Relaxed structures: K3WO3F3

In K3WO3F3, one K atom in 12 (site 2 of 3) was replaced by Rb or Ba. All runs used one cell of 40 atoms, in which the atoms and the lattice relaxed.

K3WO3F3 (R3), relaxed in r2SCAN+D3(BJ)-ATM:
{"group": "R3", "cell": {"a": 6.213, "c": 15.112}, "sites": [["F", "9b", 0.052, 0.7903, 0.3569], ["K", "3a", 0, 0, 0.0088], ["K", "3a", 0, 0, 0.5068], ["K", "3a", 0, 0, 0.771], ["O", "9b", 0.1166, 0.3829, 0.8758], ["W", "3a", 0, 0, 0.2604]]}

Rb substituting for K (site 2 of 3) in K3WO3F3 (R3), 1 in 12, relaxed in r2SCAN:
{"group": "R3", "cell": {"a": 12.527, "c": 15.29}, "sites": [["F", "9b", 0.022, 0.6261, 0.6376], ["F", "9b", 0.0324, 0.2237, 0.9823], ["F", "9b", 0.0336, 0.1324, 0.6445], ["F", "9b", 0.1789, 0.4554, 0.9765], ["K", "3a", 0, 0, 0.4953], ["K", "3a", 0, 0, 0.9969], ["K", "9b", 0.0086, 0.4996, 0.4948], ["K", "9b", 0.1666, 0.833, 0.5619], ["K", "9b", 0.1694, 0.8304, 0.3236], ["O", "9b", 0.0477, 0.8515, 0.1209], ["O", "9b", 0.0654, 0.3635, 0.1308], ["O", "9b", 0.1332, 0.6856, 0.1165], ["O", "9b", 0.143, 0.1019, 0.7904], ["Rb", "3a", 0, 0, 0.2313], ["W", "3a", 0, 0, 0.7399], ["W", "9b", 0.1637, 0.8294, 0.0722]]}

Rb substituting for K (site 2 of 3) in K3WO3F3 (R3), 1 in 12, relaxed in PBEsol:
{"group": "R3", "cell": {"a": 12.443, "c": 15.524}, "sites": [["F", "9b", 0.057, 0.2091, 0.6903], ["F", "9b", 0.0599, 0.7058, 0.6936], ["F", "9b", 0.1319, 0.0297, 0.3554], ["F", "9b", 0.1436, 0.4428, 0.6873], ["K", "3a", 0, 0, 0.5018], ["K", "3a", 0, 0, 0], ["K", "9b", 0, 0.5002, 0.772], ["K", "9b", 0.0037, 0.5013, 0.0017], ["K", "9b", 0.1673, 0.339, 0.836], ["O", "9b", 0.0214, 0.8023, 0.5493], ["O", "9b", 0.0291, 0.393, 0.208], ["O", "9b", 0.0372, 0.894, 0.2112], ["O", "9b", 0.1884, 0.716, 0.5478], ["Rb", "3a", 0, 0, 0.7709], ["W", "3a", 0, 0, 0.2613], ["W", "9b", 0.0007, 0.5022, 0.2628]]}

Rb substituting for K (site 2 of 3) in K3WO3F3 (R3), 1 in 12, relaxed in r2SCAN+D3(BJ)-ATM:
{"group": "R3", "cell": {"a": 12.493, "c": 15.138}, "sites": [["F", "9b", 0.0221, 0.6257, 0.6364], ["F", "9b", 0.0313, 0.2231, 0.9833], ["F", "9b", 0.0344, 0.1327, 0.6442], ["F", "9b", 0.1777, 0.455, 0.9764], ["K", "3a", 0, 0, 0.494], ["K", "3a", 0, 0, 0.996], ["K", "9b", 0.0096, 0.4988, 0.4935], ["K", "9b", 0.1666, 0.8329, 0.5622], ["K", "9b", 0.1693, 0.8297, 0.3213], ["O", "9b", 0.0461, 0.8498, 0.1217], ["O", "9b", 0.0671, 0.3638, 0.1333], ["O", "9b", 0.1323, 0.6839, 0.1162], ["O", "9b", 0.1435, 0.1014, 0.7913], ["Rb", "3a", 0, 0, 0.2319], ["W", "3a", 0, 0, 0.7404], ["W", "9b", 0.1631, 0.8286, 0.0727]]}

Ba substituting for K (site 2 of 3) in K3WO3F3 (R3), 1 in 12, spin-polarized, relaxed in r2SCAN:
{"group": "R3", "cell": {"a": 12.53, "c": 15.199}, "sites": [["Ba", "3a", 0, 0, 0.2232], ["F", "9b", 0.0273, 0.6307, 0.6422], ["F", "9b", 0.0319, 0.1319, 0.6454], ["F", "9b", 0.0346, 0.2246, 0.9785], ["F", "9b", 0.1897, 0.4678, 0.9762], ["K", "3a", 0, 0, 0.4952], ["K", "3a", 0, 0, 0.9777], ["K", "9b", 0.002, 0.5, 0.2284], ["K", "9b", 0.0095, 0.5041, 0.4939], ["K", "9b", 0.1682, 0.829, 0.3263], ["O", "9b", 0.0537, 0.8617, 0.1273], ["O", "9b", 0.0574, 0.3636, 0.1238], ["O", "9b", 0.1338, 0.6893, 0.1198], ["O", "9b", 0.1422, 0.1023, 0.7926], ["W", "3a", 0, 0, 0.7408], ["W", "9b", 0.0007, 0.5012, 0.7398]]}

Ba substituting for K (site 2 of 3) in K3WO3F3 (R3), 1 in 12, spin-polarized, relaxed in PBEsol:
{"group": "R3", "cell": {"a": 12.469, "c": 15.287}, "sites": [["Ba", "3a", 0, 0, 0.7786], ["F", "9b", 0.0556, 0.1969, 0.6904], ["F", "9b", 0.0621, 0.7019, 0.6902], ["F", "9b", 0.132, 0.0292, 0.3546], ["F", "9b", 0.1438, 0.4416, 0.6894], ["K", "3a", 0, 0, 0.023], ["K", "3a", 0, 0, 0.5034], ["K", "9b", 0.0044, 0.5036, 0.0026], ["K", "9b", 0.1668, 0.3357, 0.1053], ["K", "9b", 0.1709, 0.829, 0.8383], ["O", "9b", 0.0232, 0.8014, 0.5463], ["O", "9b", 0.0251, 0.3033, 0.5452], ["O", "9b", 0.0376, 0.8948, 0.2081], ["O", "9b", 0.1908, 0.1367, 0.8737], ["W", "3a", 0, 0, 0.2599], ["W", "9b", 0.1667, 0.8325, 0.5944]]}

Ba substituting for K (site 2 of 3) in K3WO3F3 (R3), 1 in 12, spin-polarized, relaxed in r2SCAN+D3(BJ)-ATM:
{"group": "R3", "cell": {"a": 12.494, "c": 15.073}, "sites": [["Ba", "3a", 0, 0, 0.2239], ["F", "9b", 0.0269, 0.6306, 0.6413], ["F", "9b", 0.0326, 0.1323, 0.6451], ["F", "9b", 0.034, 0.224, 0.9789], ["F", "9b", 0.1883, 0.4673, 0.9761], ["K", "3a", 0, 0, 0.4945], ["K", "3a", 0, 0, 0.9781], ["K", "9b", 0.0018, 0.5, 0.2286], ["K", "9b", 0.0102, 0.5038, 0.4928], ["K", "9b", 0.1686, 0.8286, 0.3247], ["O", "9b", 0.0522, 0.8603, 0.1277], ["O", "9b", 0.0579, 0.3635, 0.1255], ["O", "9b", 0.1335, 0.6881, 0.1198], ["O", "9b", 0.1427, 0.1021, 0.7932], ["W", "3a", 0, 0, 0.7411], ["W", "9b", 0.0006, 0.5016, 0.7401]]}
